Relaxed crystal structures

La3FeO6 (Cmc21), relaxed in r2SCAN:
{"group": "Cmc2_1", "cell": {"a": 9.4, "b": 11.829, "c": 5.703}, "sites": [["La", "4a", 0, 0.1054, 0], ["La", "8b", 0.1937, 0.3929, 0.0374], ["Fe", "4a", 0, 0.3083, 0.5732], ["O", "4a", 0, 0.2855, 0.2459], ["O", "4a", 0, 0.4546, 0.7058], ["O", "8b", 0.1518, 0.2399, 0.7394], ["O", "8b", 0.1594, 0.0115, 0.2712]]}
